Relaxed surfaces of Ca9Sn3O4Na2 (Cmmm)

Miller indices refer to the conventional cell with roughly a = 4.8 Å, b = 33.1 Å, c = 4.8 Å. A slab's termination, or an adsorbate's site, needn't be the most stable one. Unless it was free, the lattice is the bulk crystal's, which may come from another functional.

A (010) slab (9 Ca, 2 Na, 4 O and 3 Sn atoms), relaxed in r2SCAN:
18
Lattice="4.8467 0 0 0 4.8724 0 0 0 29.264" pbc="T T F"
O 0 0 7.588
Ca 2.423 0 7.605
Na 0 2.436 7.659
Ca 0 0 9.824
Sn 2.423 2.436 9.867
Ca 2.423 0 12.233
Ca 0 2.436 12.234
O 0 0 12.268
Ca 0 0 14.632
Sn 2.423 2.436 14.632
O 0 0 16.996
Ca 2.423 0 17.031
Ca 0 2.436 17.03
Ca 0 0 19.44
Sn 2.423 2.436 19.397
Na 0 2.436 21.605
O 0 0 21.677
Ca 2.423 0 21.659

A (010) slab with N added as an adsorbate (18 Ca, 1 N, 4 Na, 8 O and 6 Sn atoms), relaxed in r2SCAN with the first 26 atoms held:
37
Lattice="4.8467 4.8724 0 -4.8467 4.8724 0 0 0 29.264" pbc="T T F"
O 0 0 6.338
O 0 4.872 6.338
Na 0 2.436 6.409
Ca -2.423 4.872 6.355
Ca 2.423 4.872 6.355
Na 0 7.309 6.409
Ca 0 0 8.574
Sn -2.423 2.436 8.617
Sn 2.423 2.436 8.617
Ca 0 4.872 8.574
O 0 0 11.018
Ca 0 2.436 10.984
Ca -2.423 4.872 10.983
O 0 4.872 11.018
Ca 2.423 4.872 10.983
Ca 0 7.309 10.984
Ca 0 0 13.382
Sn -2.423 2.436 13.382
Sn 2.423 2.436 13.382
Ca 0 4.872 13.382
O 0 0 15.746
O 0 4.872 15.746
Ca 0 2.436 15.78
Ca -2.423 4.872 15.781
Ca 2.423 4.872 15.781
Ca 0 7.309 15.78
Sn -2.423 2.437 18.091
Sn 2.423 2.436 18.133
Ca -0.001 0.001 18.262
Ca 0.001 4.873 18.262
N -2.423 2.438 20.216
O 0 0.003 20.451
Na -0.033 2.438 20.501
O 0 4.875 20.451
Na 0.033 7.31 20.501
Ca -2.423 4.66 20.564
Ca 2.423 5.089 20.567
